Relaxed point defects in TaZn2Cu3O6 (C2/m)

Each is one defect in a periodic cell, named by the atoms that it adds and removes. Nearby atoms may have rearranged, and its site needn't be the most stable one. Unless it was free, the lattice is the bulk crystal's, which may come from another functional.

Zn in place of one Cu atom (Cu47O96Ta16Zn33, charge +1), relaxed in r2SCAN:
192
Lattice="-10.709 -9.2521 0.0002 10.709 -9.2521 -0.0002 -8.9327 0 11.5653" pbc="T T T"
Zn -5.358 -12.342 0.01
Zn 0.001 -12.337 0.004
Zn 5.356 -12.335 0.003
Zn -8.017 -10.803 0.017
Zn -2.676 -10.788 0.004
Zn 2.673 -10.791 0.001
Zn 8.027 -10.785 0.024
Zn -8.031 -7.71 0.013
Zn -2.677 -7.711 -0.001
Zn 2.674 -7.713 0.002
Zn 5.353 -6.167 0.008
Zn -0.008 -3.1 0.026
O -0.846 -17.035 1.075
O -3.511 -15.345 1.066
O 1.827 -15.346 1.062
O -0.987 -13.885 1.064
O 4.371 -13.879 1.059
O -3.517 -12.414 1.06
O 1.831 -12.411 1.061
O -6.201 -10.72 1.066
O -0.849 -10.724 1.058
O 4.509 -10.721 1.057
O 1.694 -9.252 1.058
O -9.041 -9.248 1.06
O -3.663 -9.248 1.061
O 7.045 -9.243 1.069
O -6.203 -7.781 1.061
O -0.849 -7.783 1.058
O 4.509 -7.781 1.059
O -3.525 -6.093 1.057
O 1.829 -6.095 1.061
O -0.986 -4.632 1.061
O 4.369 -4.625 1.06
O -3.522 -3.154 1.063
O 1.827 -3.152 1.054
O -0.836 -1.439 1.068
Zn -0.912 -16.906 2.891
Cu -3.58 -15.402 2.891
Cu -6.261 -13.874 2.892
Cu -0.895 -13.855 2.891
Cu -8.925 -12.346 2.888
Cu -3.572 -12.339 2.891
Cu 1.783 -12.339 2.891
Cu -6.246 -10.788 2.896
Cu -0.895 -10.784 2.891
Cu 4.456 -10.789 2.887
Cu -8.895 -9.262 2.884
Cu 7.106 -9.255 2.898
Cu -3.571 -9.244 2.892
Cu 1.782 -9.244 2.89
Cu -6.244 -7.715 2.893
Cu -0.895 -7.717 2.891
Cu 4.454 -7.715 2.889
Cu -3.572 -6.163 2.889
Cu 1.782 -6.163 2.893
Cu -8.915 -6.146 2.891
Cu -6.239 -4.621 2.889
Cu -0.894 -4.649 2.891
Cu -3.573 -3.095 2.895
Cu -0.894 -1.545 2.892
O -3.616 -15.347 4.72
O -6.16 -13.88 4.723
O -0.803 -13.886 4.719
O -8.976 -12.407 4.719
O -3.62 -12.412 4.72
O 1.728 -12.414 4.721
O -11.663 -10.691 4.716
O -6.298 -10.722 4.726
O -0.941 -10.725 4.724
O 4.411 -10.721 4.717
O -3.483 -9.253 4.724
O -14.165 -9.247 4.722
O -8.835 -9.246 4.713
O 1.875 -9.248 4.722
O -11.655 -7.783 4.708
O -6.298 -7.782 4.723
O -0.94 -7.784 4.723
O 4.413 -7.782 4.721
O -8.987 -6.094 4.717
O -3.619 -6.095 4.721
O 1.735 -6.094 4.725
O -6.158 -4.626 4.721
O -0.803 -4.633 4.721
O -3.616 -3.153 4.728
Zn -4.467 -16.963 5.769
Zn -7.142 -15.416 5.783
Zn -1.792 -15.409 5.797
Ta -9.817 -13.878 5.789
Ta -4.47 -13.874 5.79
Zn -7.146 -12.335 5.779
Zn -1.79 -12.337 5.778
Zn -9.816 -10.786 5.759
Zn -4.462 -10.791 5.781
Zn 0.887 -10.788 5.777
Ta -7.139 -9.252 5.791
Ta -1.788 -9.252 5.786
Ta 3.566 -9.248 5.785
Zn -9.811 -7.706 5.787
Zn -4.463 -7.713 5.78
Zn 0.888 -7.711 5.784
Zn -7.143 -6.167 5.774
Zn -1.788 -6.169 5.782
Ta -9.82 -4.619 5.802
Ta -4.465 -4.633 5.79
Zn -7.141 -3.09 5.772
Zn -1.782 -3.1 5.755
Zn -4.481 -1.551 5.764
Ta -12.519 -9.29 5.86
O -5.307 -15.353 6.841
O -8.121 -13.872 6.842
O -2.769 -13.873 6.841
O -10.673 -12.393 6.828
O -5.312 -12.406 6.842
O 0.038 -12.409 6.849
O -7.997 -10.719 6.84
O -2.634 -10.724 6.842
O 2.72 -10.731 6.828
O -5.446 -9.251 6.842
O -0.089 -9.252 6.844
O 5.272 -9.257 6.836
O -10.795 -9.235 6.833
O -13.337 -7.771 6.838
O -7.989 -7.778 6.84
O -2.635 -7.781 6.842
O 2.724 -7.781 6.845
O -10.671 -6.101 6.839
O -5.313 -6.099 6.842
O 0.043 -6.093 6.844
O -8.123 -4.634 6.841
O -2.766 -4.625 6.839
O -5.314 -3.158 6.841
O -13.353 -10.744 6.862
Cu -8.045 -16.961 8.676
Cu -5.361 -15.42 8.674
Cu -8.036 -13.865 8.674
Cu -2.687 -13.864 8.674
Cu -10.712 -12.339 8.663
Cu -5.361 -12.339 8.674
Cu -0.01 -12.339 8.684
Cu -13.404 -10.81 8.694
Cu -8.044 -10.787 8.672
Cu -2.678 -10.787 8.675
Cu -16.07 -9.259 8.674
Cu -10.712 -9.229 8.67
Cu -5.361 -9.248 8.674
Cu -0.01 -9.232 8.678
Cu -13.386 -7.71 8.673
Cu -8.038 -7.715 8.672
Cu -2.685 -7.715 8.674
Cu -10.715 -6.161 8.672
Cu -5.361 -6.165 8.674
Cu -0.006 -6.161 8.676
Cu -8.036 -4.638 8.675
Cu -2.686 -4.64 8.672
Cu -5.361 -3.091 8.674
Cu -8.029 -1.557 8.655
O -8.095 -17.023 10.511
O -10.759 -15.353 10.509
O -5.415 -15.353 10.506
O -13.308 -13.887 10.507
O -7.953 -13.874 10.506
O -10.76 -12.409 10.498
O -5.409 -12.406 10.505
O -13.442 -10.732 10.521
O -8.088 -10.724 10.505
O -2.724 -10.719 10.508
O -15.994 -9.257 10.511
O -10.632 -9.251 10.504
O -5.276 -9.251 10.505
O 0.073 -9.236 10.515
O -13.445 -7.782 10.504
O -8.087 -7.782 10.504
O -2.735 -7.778 10.506
O -10.765 -6.093 10.503
O -5.409 -6.1 10.506
O -13.31 -4.619 10.506
O -7.956 -4.625 10.508
O -5.408 -3.158 10.506
O -10.758 -3.141 10.52
O -8.08 -1.491 10.487
Ta -11.611 -13.87 11.545
Ta -8.912 -0.038 11.491
Zn -8.93 -15.409 11.553
Ta -6.252 -13.874 11.557
Ta -8.934 -9.251 11.561
Ta -3.583 -9.252 11.557
Ta -14.289 -9.249 11.563
Zn -0.913 -7.704 11.554
Zn -14.289 -6.164 11.564
Zn -8.934 -6.169 11.564
Ta -11.614 -4.626 11.558
Ta -6.257 -4.633 11.557
